Relaxed structures: InAs/Cd0.75Mg0.25S0.5Se0.5 on InAs(110)

Each layer is strained to the substrate's lattice, and an alloy is one quasirandom cell.

A superlattice of the two layers (As32Cd24In32Mg8S16Se16), relaxed in r2SCAN:
128
Lattice="8.6069 0 0 0 12.172 0 0 0 33.6073" pbc="T T T"
As 2.143 4.548 0.983
As 2.151 10.724 1.043
As 6.46 10.739 1.036
In 0.007 0.06 1.107
As 6.467 4.618 1.062
In 4.277 6.067 1.137
In 4.302 0.041 1.171
In 0.03 6.084 1.159
As 0.008 1.64 3.208
As 4.299 1.644 3.245
In 2.152 3.182 3.213
In 6.458 3.155 3.23
As 0.006 7.719 3.213
As 4.302 7.712 3.192
In 2.153 9.249 3.211
In 6.458 9.243 3.193
In 0 0.093 5.347
In 4.307 0.097 5.375
As 2.154 4.678 5.378
As 6.456 4.675 5.38
In 0.001 6.197 5.369
In 4.306 6.201 5.357
As 2.155 10.748 5.376
As 6.455 10.741 5.367
As 0 1.619 7.502
As 4.306 1.624 7.521
In 2.152 3.142 7.519
In 6.458 3.145 7.522
As 0 7.714 7.523
As 4.306 7.715 7.513
In 2.152 9.232 7.526
In 6.457 9.235 7.529
In 0 0.108 9.663
In 4.305 0.104 9.671
As 2.151 4.667 9.669
As 6.457 4.669 9.669
In 0.001 6.189 9.67
In 4.304 6.187 9.658
As 2.151 10.758 9.673
As 6.457 10.755 9.684
As 0.002 1.629 11.816
As 4.303 1.633 11.814
In 2.151 3.157 11.826
In 6.458 3.151 11.82
As 0.002 7.708 11.823
As 4.302 7.71 11.807
In 2.151 9.233 11.82
In 6.457 9.229 11.836
In 4.305 0.119 13.967
In 8.605 0.112 13.972
As 2.154 4.682 13.982
As 6.454 4.686 13.965
In 4.306 6.216 13.976
In 8.606 6.209 13.992
As 2.154 10.766 13.964
As 6.454 10.763 13.986
In 2.148 3.042 16.038
In 6.458 3.058 16.021
In 2.151 9.163 16.044
As 4.311 1.566 16.147
As 4.309 7.687 16.147
In 6.457 9.19 16.095
As 8.598 1.561 16.156
As 8.602 7.687 16.162
Cd 0 6.115 18.242
Cd 4.299 6.069 18.192
Cd 4.375 12.126 18.206
Cd 8.54 12.157 18.244
Se 2.137 4.482 18.272
Se 6.466 4.488 18.266
Se 2.143 10.608 18.278
S 6.468 10.582 18.254
S 4.324 1.414 20.315
Cd 2.14 2.776 20.337
Cd 6.519 9.049 20.337
S 8.584 1.372 20.415
Cd 6.464 2.837 20.371
Se 4.323 7.532 20.413
S 8.579 7.507 20.401
Cd 2.081 8.969 20.393
S 6.476 4.539 22.307
Mg 8.537 5.93 22.284
S 2.067 10.667 22.318
S 6.531 10.681 22.325
Cd 4.294 11.975 22.303
Se 2.127 4.505 22.371
Mg 4.369 5.856 22.361
Mg -0.001 12.062 22.376
S 0.036 1.42 24.324
Cd 6.531 2.91 24.3
Se 4.326 7.527 24.325
Se 8.584 7.513 24.322
Cd 2.145 9.053 24.31
Se 4.266 1.481 24.366
Mg 2.057 2.859 24.352
Cd 6.464 9.123 24.365
Se 2.122 4.391 26.412
Se 6.476 4.437 26.466
Cd 0.012 6.016 26.507
Cd 4.283 5.953 26.459
Se 2.137 10.596 26.468
S 6.482 10.611 26.45
Cd 4.368 12.065 26.494
Cd 8.558 12.135 26.451
S 4.323 1.42 28.544
Cd 2.143 2.793 28.53
Cd 6.522 9.061 28.498
S 8.589 1.377 28.595
Cd 6.467 2.843 28.587
Se 4.322 7.53 28.596
S 8.583 7.511 28.583
Cd 2.081 8.989 28.585
S 6.479 4.543 30.516
Mg 4.373 5.85 30.546
Mg 8.536 5.929 30.464
S 2.066 10.67 30.522
S 6.534 10.674 30.497
Cd 4.299 11.96 30.515
Se 2.126 4.516 30.56
Mg 8.604 12.059 30.555
S 0.037 1.445 32.521
Se 4.312 7.533 32.514
Se 8.598 7.52 32.51
Se 4.275 1.524 32.562
Mg 2.058 2.907 32.562
Cd 6.546 3.019 32.608
Cd 2.143 9.128 32.581
Cd 6.464 9.148 32.572
